Relaxed structures: amorphous La30Si15Te55 oxide

A learned potential made each cell by melting and quenching, and DFT then relaxed it at 0 K.

A cell of the glass, with its volume free (La10O63Si5Te19), relaxed in r2SCAN+rVV10:
97
Lattice="11.6232 0 0 0 11.6232 0 0 0 11.6232" pbc="T T T"
O 9.204 10.105 0.159
O 6.447 4.308 0.337
O 1.312 9.591 0.325
Te 8.262 4.953 0.421
O 3.437 4.571 0.513
La 0.872 5.567 0.659
O 9.005 1.373 0.935
O 8.831 7.651 0.993
O 5 6.798 1.058
La 3.271 8.557 1.449
O 5.857 0.884 1.473
O 11.112 11.455 1.69
Te 1.431 11.614 1.768
La 10.773 8.987 1.868
O 5.262 9.94 1.922
Te 4.211 5.305 2.139
O 2.653 6.34 2.259
La 6.777 8.016 2.367
Si 5.095 11.488 2.447
O 3.498 0.223 2.508
O 11.433 4.221 2.529
O 0.034 6.893 2.664
O 1.567 9.939 2.797
O 7.379 5.877 2.87
La 10.339 1.97 3.016
O 1.15 1.197 3.194
O 8.505 3.363 3.17
O 3.003 3.703 3.351
O 9.238 8.383 3.55
O 4.747 7.283 3.742
Te 11.224 5.501 3.898
O 5.438 0.047 4.096
Te 7.315 4.452 4.116
O 6.978 9.49 4.176
La 3.033 1.147 4.692
Si 2.595 4.427 4.726
O 1.353 5.482 4.696
O 11.49 10.504 4.678
O 9.661 0.768 4.918
Te 1.387 9.371 4.944
O 11.171 3.348 5.087
O 3.919 5.212 5.297
O 8.536 5.188 5.308
Si 4.641 6.725 5.253
Te 8.793 8.202 5.335
O 2.695 10.592 5.352
Te 6.791 10.819 5.417
O 2.383 3.259 5.87
O 10.597 7.825 5.867
O 0.834 1.069 6.05
O 6.024 6.474 5.996
O 8.718 10.011 5.993
O 3.513 7.627 6.108
Te 10.7 11.592 6.222
O 6.657 3.015 6.319
O 5.847 9.58 6.566
Te 0.285 2.836 6.703
O 0.898 9.442 6.909
O 3.945 1.222 7.321
O 10.465 1.706 7.349
La 4.593 3.691 7.545
La 7.747 5.819 7.511
O 1.064 6.812 7.539
Te 7.702 2.041 7.557
Te 11.42 8.149 7.828
O 8.704 3.572 8.046
Te 3.063 7.543 7.973
Si 6.207 8.889 8.042
O 7.641 8.184 8.168
O 3.388 5.773 8.398
O 5.061 7.812 8.482
O 6.058 4.956 8.681
O 9.954 5.731 8.704
Te 3.335 0.196 8.753
O 6.338 2.132 8.81
O 6.045 10.219 9.005
O 0.805 8.948 9.378
O 2.168 1.52 9.473
Te 10.148 4.098 9.576
O 4.123 3.444 9.92
O 8.242 0.545 10.114
O 4.55 0.458 10.202
La 4.993 5.89 10.396
O 8.48 3.638 10.588
O 7.778 6.267 10.673
O 1.277 3.72 10.765
Te 8.631 8.115 10.816
Si 1.01 8.402 10.887
Te 5.743 10.34 10.896
Te 2.812 2.737 11.048
O 4.199 9.352 10.963
O 2.218 7.304 11.077
Te 9.723 0.261 11.232
La 6.595 2 11.182
O 6.795 8.604 11.185
O 10.391 5.013 11.262
O 11.288 7.679 11.464

A cell of the glass, with its volume free (La10O63Si5Te19), relaxed in r2SCAN+rVV10:
97
Lattice="11.4878 0 0 0 11.4878 0 0 0 11.4878" pbc="T T T"
O 4.911 6.526 0.006
O 7.154 8.736 0.04
O 9.794 6.274 0.108
O 4.914 9.779 0.349
Te 3.642 11.325 0.511
O 6.982 11.469 0.459
Te 4.195 4.597 0.598
Si 6.504 9.997 0.84
O 10.71 11.422 1.111
La 7.258 6.398 1.153
O 11.335 3.391 1.274
O 8.492 4.216 1.288
O 2.382 10.304 1.442
Te 10.825 7.096 1.479
O 5.736 4.428 1.608
O 3.169 3.219 1.743
Te 3.849 7.56 1.699
La 6.701 1.934 1.839
O 3.126 5.765 1.787
O 4.399 0.66 2.001
O 9.209 7.772 2.134
O 9.081 1.557 2.41
O 6.523 9.704 2.429
Si 9.93 0.195 2.501
O 5.389 7.198 2.634
O 10.98 5.874 2.921
O 8.949 10.442 2.898
La 9.813 3.67 3.212
Te 2.845 2.277 3.354
O 2.671 7.811 3.374
O 7.946 5.686 3.606
Si 7.457 10.403 3.572
O 0.075 8.444 3.718
O 10.994 0.32 3.768
O 6.885 0.372 3.908
O 7.4 3.21 3.876
Te 1.677 9.327 4.099
O 4.476 2.47 4.227
Te 6.304 4.813 4.255
O 2.055 3.603 4.491
La 9.295 7.428 4.531
O 7.502 9.266 4.779
La 1.326 6.058 5.01
Si 10.498 0.639 5.321
O 9.986 2.23 5.29
O 10.658 4.772 5.335
O 6.399 6.454 5.503
O 3.672 5.738 5.621
O 9.127 11.355 5.704
La 7.458 1.721 5.83
O 2.006 8.569 5.759
O 6.111 3.934 6.016
Te 4.778 7.21 6.207
O 0.248 0.486 6.316
O 11.134 7.234 6.284
La 3.839 3.432 6.4
O 8.65 6.936 6.816
Te 7.834 9.602 6.799
O 6.684 11.115 6.81
O 8.571 3.666 6.926
Te 10.431 3.704 6.868
O 4.598 1.218 7.029
Te 4.598 10.827 7.154
O 1.503 5.059 7.33
O 6.255 8.627 7.26
Si 10.135 6.839 7.481
O 5.089 6.368 7.885
O 2.494 10.873 7.862
La 7.185 5.271 8.013
O 10.251 5.312 8.086
O 3.366 8.182 8.203
Te 1.782 9.141 8.321
O 9.518 1.306 8.39
La 0.51 0.915 8.54
O 5.194 3.615 8.601
O 2.395 2.975 8.732
O 10.27 7.905 8.724
O 6.949 1.537 8.948
O 5.003 10.575 8.944
Te 2.303 4.846 9.005
O 8.045 9.847 8.979
Te 5.125 1.978 9.504
O 7.67 7.25 9.528
La 5.397 8.309 9.611
O 10.99 10.648 9.837
Te 8.517 0.766 9.863
Te 8.946 8.526 10.026
O 11.195 2.429 10.142
O 2.024 9.389 10.199
O 7.567 4.785 10.361
O 1.036 4.777 10.452
Te 9.172 4.093 11.017
O 1.417 0.492 11.113
O 8.448 2.254 11.085
O 5.408 2.585 11.249
Te 0.979 2.91 11.389
Te 0.482 10.352 11.462

A cell of the glass, with its volume free (La10O65Si6Te19), relaxed in r2SCAN+rVV10:
100
Lattice="11.6384 0 0 0 11.6384 0 0 0 11.6384" pbc="T T T"
Te 10.698 11.346 0.074
O 5.159 11.035 0.511
O 7.217 2.33 0.735
O 4.52 3.054 0.714
O 2.5 4.975 0.726
O 9.651 1.03 0.889
O 4.447 7.213 0.986
O 2.383 10.809 0.998
O 6.425 4.827 1.18
O 9.191 5.158 1.187
Si 6.016 3.214 1.333
La 0.187 5.584 1.479
O 10.512 7.752 1.513
O 7.571 7.312 1.731
O 7.482 10.814 1.665
O 10.954 10.395 1.757
O 11.246 3.427 2.132
Te 4.198 5.892 2.3
La 5.78 8.969 2.258
Te 7.797 5.591 2.363
Si 11.103 8.915 2.462
Te 1.712 0.68 2.6
O 1.057 8.5 2.639
O 6.025 2.898 2.928
O 3.588 0.68 3.027
La 8.121 1.188 2.995
O 2.512 6.422 2.992
O 5.268 6.833 3.55
O 3.998 9.675 3.565
O 10.448 1.291 3.767
Si 1.44 7.384 3.763
O 1.193 11.07 3.82
O 1.433 2.185 3.865
Te 11.267 2.969 3.928
O 0.161 6.366 3.855
O 10.455 8.981 3.939
O 9.028 3.648 3.996
Si 4.202 11.159 4.047
O 5.862 11.425 4.083
O 6.745 9.006 4.507
O 8.422 11.145 4.657
Te 5.387 2.637 4.896
Si 6.984 10.526 5.005
O 7.129 2.06 5.104
O 1.918 8.023 5.157
La 10.892 10.991 5.223
O 7.971 5.971 5.315
O 3.675 0.044 5.515
O 5.626 4.39 5.506
La 10.198 7.15 5.535
Te 8.475 4.165 5.758
O 2.774 4.124 5.861
La 5.968 7.273 5.934
O 10.182 4.797 6.208
O 6.514 10.712 6.55
Te 1.112 4.168 6.678
O 0.816 6.047 6.713
O 11.018 8.951 6.747
O 8.4 8.499 6.775
O 1.073 11.472 6.753
O 10.132 1.153 6.959
O 3.648 6.779 7.006
O 5.207 2.148 7.08
Te 2.058 7.765 7.096
O 3.195 9.489 7.066
Te 2.848 11.323 7.175
La 4.226 4.376 7.738
O 6.024 5.854 8.017
Te 9.535 9.368 8.023
O 5.655 8.673 8.099
Si 6.338 10.119 8.063
O 1.852 4.069 8.437
Te 11.061 1.604 8.48
Te 6.053 1.542 8.662
O 5.34 11.329 8.731
O 10.379 3.358 8.761
Te 7.77 5.462 8.816
O 7.682 10.203 8.944
O 9.683 7.836 9.064
O 7.382 3.739 9.48
O 2.441 7.298 9.526
O 4.65 2.258 9.602
Te 11.335 5.229 9.609
O 9.933 0.995 9.891
La 4.97 7.434 10.036
O 0.527 9.513 10.147
O 4.215 5.007 10.186
O 9.517 5.387 10.191
O 7.173 6.469 10.284
O 3.501 9.429 10.554
O 0.073 6.732 10.903
Te 1.569 8.219 10.925
Te 3.203 3.765 11.121
O 11.628 4.075 11.062
La 9.174 3.088 11.173
O 9.256 10.186 11.249
Te 3.522 11.184 11.228
La 9.013 7.665 11.339
O 6.772 9.033 11.358
Te 7.231 10.854 11.44

A cell of the glass, with its volume free (La12O66Si5Te19), relaxed in r2SCAN+rVV10:
102
Lattice="11.7464 0 0 0 11.7464 0 0 0 11.7464" pbc="T T T"
O 2.144 0.318 0.143
O 5.976 1.905 0.403
La 6.394 7.821 0.467
O 4.707 4.401 0.647
Te 2.714 7.983 0.588
La 4.384 0.038 1.094
La 8.265 2.2 1.1
O 11.686 4.859 1.076
O 8.079 11.585 1.213
La 2.322 3.941 1.315
La 10.07 6.896 1.345
Te 0.695 0.402 1.398
Si 5.274 3.052 1.352
O 8.417 8.774 1.486
O 3.878 9.112 1.5
O 8.804 4.602 1.658
O 2.316 6.594 1.876
O 4.007 2.325 2.059
O 6.737 6.307 2.112
O 1.153 1.979 2.282
O 6.48 3.412 2.426
Te 8.483 10.34 2.54
O 10.347 10.511 2.542
O 1.519 10.985 2.601
O 10.003 2.102 2.691
O 0.006 7.99 2.837
O 5.559 11.591 3.027
Te 7.657 5.026 3.106
O 9.311 6.346 3.509
Te 0.927 6.473 3.531
O 2.552 4.489 3.686
O 5.817 9.036 3.716
Te 11.286 2.684 3.932
Te 4.883 7.414 4.176
La 0.066 10.051 4.219
O 2.075 7.456 4.557
O 11.547 0.99 4.736
Te 5.277 10.763 4.664
O 6.435 6.565 4.792
Te 3.749 3.685 4.89
O 9.404 8.515 4.889
Si 9.71 6.875 4.984
O 10.097 3.281 5.346
O 11.303 6.596 5.272
O 7.004 10.915 5.339
Te 6.909 1.831 5.398
O 5.178 1.116 5.49
O 6.468 3.617 5.647
O 9.766 10.967 5.657
O 4.307 8.069 5.809
O 2.407 2.743 5.922
O 4.012 5.184 5.983
O 8.893 6.144 6.148
O 1.242 9.305 6.419
Te 8.742 9.587 6.385
La 10.121 1.365 6.767
La 6.612 5.672 6.915
La 2.359 7.063 6.902
O 1.344 4.864 7.094
O 7.491 1.487 7.187
Si 1.661 3.293 7.29
La 10.616 5.007 7.439
O 10.201 8.988 7.435
O 0.253 2.556 7.604
O 6.51 8.002 7.631
Te 0.605 10.566 7.629
O 2.265 11.532 7.866
Te 4.256 11.271 8.098
O 9.111 3.264 8.169
O 3.836 9.407 8.338
O 4.247 6.698 8.453
O 2.715 3.006 8.553
O 6.166 3.836 8.554
O 0.29 6.783 8.672
O 9.719 11.7 8.693
O 8.706 6.047 8.792
O 6.052 10.748 8.91
Te 5.331 8.173 9.016
Te 7.563 2.693 9.062
O 0.473 9.761 9.279
La 10.062 8.324 9.658
O 3.945 0.478 9.755
Te 2.266 1.63 9.98
O 11.246 4.79 10.019
La 4.26 4.854 10.116
Si 0.55 6.144 10.149
Si 7.946 5.706 10.177
O 6.377 6.21 10.177
O 7.714 9.055 10.189
Te 10.673 0.1 10.3
O 7.997 4.074 10.541
Te 7.223 10.831 10.474
O 1.989 5.589 10.59
O 9.56 1.455 10.983
O 3.288 2.716 11.057
O 9.966 10.317 11.061
O 11.561 7.173 11.185
O 8.627 6.655 11.314
O 0.626 2.637 11.375
O 4.134 7.082 11.503
Te 10.875 3.722 11.576
O 5.862 10.293 11.645

A cell of the glass, with its volume free (La10O63Si5Te19), relaxed in r2SCAN+rVV10:
97
Lattice="11.5816 0 0 0 11.5816 0 0 0 11.5816" pbc="T T T"
O 8.531 2.789 0.038
O 5.417 9.72 0.046
Si 9.326 1.447 0.426
O 2.522 8.378 0.432
O 0.89 6.274 0.726
O 1.693 3.571 0.907
O 10.316 9.437 0.95
O 10.84 1.593 0.99
O 4.672 4.235 1.232
O 5.062 0.49 1.329
Te 5.868 6.466 1.442
Te 0.288 4.577 1.517
O 7.356 5.335 1.529
O 8.381 0.805 1.649
Si 1.874 7.366 1.563
Te 6.535 9.839 1.743
O 7.064 7.987 1.861
O 1.681 0.388 2.035
Te 6.963 2.104 2.112
O 2.987 6.597 2.357
Te 10.513 8.247 2.507
O 0.846 8.276 2.459
O 5.007 9.593 2.782
La 11.276 0.384 3.147
O 8.376 2.98 3.111
O 0.899 4.857 3.261
La 3.514 11.407 3.28
O 6.524 0.806 3.544
O 5.75 3.333 3.577
La 3.523 4.783 3.615
O 10.503 9.701 3.653
O 7.704 9.772 3.81
O 5.459 6.296 3.964
Te 7.973 4.579 4.141
O 3.083 2.184 4.317
O 10.586 7.268 4.476
O 9.174 0.574 4.554
O 1.502 11.089 4.704
O 0.32 2.152 4.758
O 9.664 4.346 4.889
Te 7.543 11.285 4.853
Te 6.087 7.656 5.061
Si 1.826 2.215 5.367
Te 5.481 2.607 5.4
O 2.558 6.386 5.399
O 4.9 11.307 5.443
La 0.096 5.366 5.638
O 7.318 3.501 5.674
O 7.496 6.628 5.745
O 4.64 4.197 5.818
Te 10.244 8.527 5.856
O 1.923 3.737 6.087
O 3.603 9.112 6.1
O 0.433 9.007 6.217
La 9.79 2.138 6.336
O 5.051 7.052 6.621
Te 1.237 10.947 6.567
O 11.074 0.015 6.704
O 2.043 1.236 6.659
Te 3.116 7.223 6.955
O 10.438 7.068 7.058
Te 4.557 10.473 7.064
O 7.917 1.08 7.388
O 10.862 3.91 7.396
O 6.181 9.623 7.395
La 6.316 5.116 7.615
O 5.615 2.587 7.694
O 1.305 5.502 7.936
Te 2.473 4.019 8.014
O 3.827 5.549 8.122
O 8.007 3.61 8.586
Te 7.062 2.005 8.784
O 10.285 1.961 8.93
Si 11.035 3.422 8.949
O 7.542 6.449 8.957
Te 10.251 11.424 9.244
O 1.065 3.152 9.272
La 11.1 6.846 9.288
O 4.168 8.626 9.376
O 1.504 7.953 9.521
La 6.601 8.42 9.597
O 10.257 9.332 9.806
O 0.393 11.533 9.826
O 10.509 4.576 9.97
O 5.909 3.908 10.228
Te 3.068 7.509 10.376
O 9.283 0.285 10.843
La 8.168 5.017 10.79
O 3.839 2.11 10.971
Te 4.207 3.958 11.031
O 5.953 6.671 11.146
O 3.049 11.098 11.058
Te 4.805 11.559 11.111
O 9.633 7.203 11.151
Si 9.512 8.839 11.197
O 7.991 9.341 11.158
La 1.483 1.257 11.467

A cell of the glass, with its volume free (La10O63Si5Te19), relaxed in r2SCAN+rVV10:
97
Lattice="11.6199 0 0 0 11.6199 0 0 0 11.6199" pbc="T T T"
O 10.52 8.247 0.062
La 8.123 4.887 0.194
O 1.112 9.801 0.239
O 10.169 10.836 0.296
La 1.821 0.669 0.5
O 9.185 2.827 0.525
O 6.27 11.549 0.481
O 3.392 5.979 0.653
O 6.074 6.487 0.737
Si 11.219 9.557 0.685
O 0.274 2.699 0.813
O 2.905 3.104 1.034
La 1.058 5.029 1.097
O 5.156 4.188 1.759
O 4.128 8.239 1.834
O 4.907 1.649 1.911
Te 10.386 2.375 1.875
Te 4.638 6.368 2.037
Si 4.042 3.057 2.206
La 4.627 10.559 2.239
O 0.181 0.546 2.325
Te 6.785 1.537 2.301
O 8.581 5.567 2.319
O 11.036 9.499 2.31
O 11.268 6.541 2.442
O 2.826 0.193 2.606
O 10.808 4.136 2.649
O 2.338 5.537 3.042
Si 10.032 5.57 2.95
O 6.598 11.586 3.292
Te 10.599 11.027 3.42
O 3.448 3.1 3.698
O 6.405 2.487 3.9
La 1.766 1.153 4.391
O 8.749 3.373 4.412
O 10.027 6.123 4.531
Te 11.393 7.484 4.471
O 9.436 9.409 4.473
O 4.348 9.999 4.533
O 0.349 10.694 4.624
O 10.845 1.503 4.699
Te 2.441 4.746 4.749
Te 2.986 8.724 4.723
O 1.078 3.514 4.78
Te 7.062 4.16 5.137
O 1.085 6.373 5.352
O 3.952 7.349 5.463
La 6.151 0.694 5.812
Te 9.789 2.536 5.829
O 3.528 1.161 6.096
O 8.479 1.233 6.137
O 6.078 3.066 6.289
O 10.925 8.052 6.343
Te 9.353 9.472 6.333
O 8.354 7.887 6.424
Te 6.193 8.512 6.391
O 2.297 9.447 6.378
O 7.316 10.164 6.501
O 8.139 4.573 6.667
O 4.838 9.653 7.275
O 2.438 5.32 7.536
Si 3.269 9.644 7.72
O 10.931 4.907 7.919
Te 4.277 5.36 7.933
La 0.879 6.938 7.872
O 6.299 7.46 7.901
Te 3.524 1.419 7.982
O 0.606 2.483 8.016
O 5.349 1.018 8.074
La 8.503 6.348 8.242
Te 11.545 0.636 8.416
O 2.993 11.1 8.401
O 4.229 3.531 8.537
O 2.73 8.477 8.701
O 10.004 1.81 8.809
Te 7.25 3.177 8.875
O 6.523 4.898 9.016
O 10.159 10.794 9.085
Te 10.986 3.566 9.192
O 10.541 7.282 9.231
O 8.929 4.055 9.453
O 3.968 5.952 9.687
O 0.649 0.72 10.09
O 8.026 9.635 10.283
O 7.873 6.966 10.543
Te 8.981 11.221 10.477
O 4.067 1.427 10.623
Te 5.112 11.457 10.576
O 6.686 2.922 10.681
O 5.456 8.713 10.703
O 1.003 6.786 10.77
Si 10.978 6.979 10.762
La 4.492 3.946 10.912
La 3.052 8.167 11.039
O 10.419 5.592 11.402
Te 7.025 8.278 11.558
O 3.702 10.615 11.553
